Relaxed surfaces of TiCuMg (P4/nmm)

Miller indices refer to the conventional cell with roughly a = 3.0 Å, c = 10.8 Å. A slab's termination, or an adsorbate's site, needn't be the most stable one. Unless it was free, the lattice is the bulk crystal's, which may come from another functional.

A (001) slab (2 Cu, 2 Mg and 2 Ti atoms), relaxed in r2SCAN:
6
Lattice="3.059 0 0 0 3.059 0 0 0 22.8186" pbc="T T F"
Mg 0.765 0.765 7.318
Cu 2.294 2.294 8.956
Ti 0.765 0.765 10.525
Ti 2.294 2.294 12.294
Cu 0.765 0.765 13.863
Mg 2.294 2.294 15.5
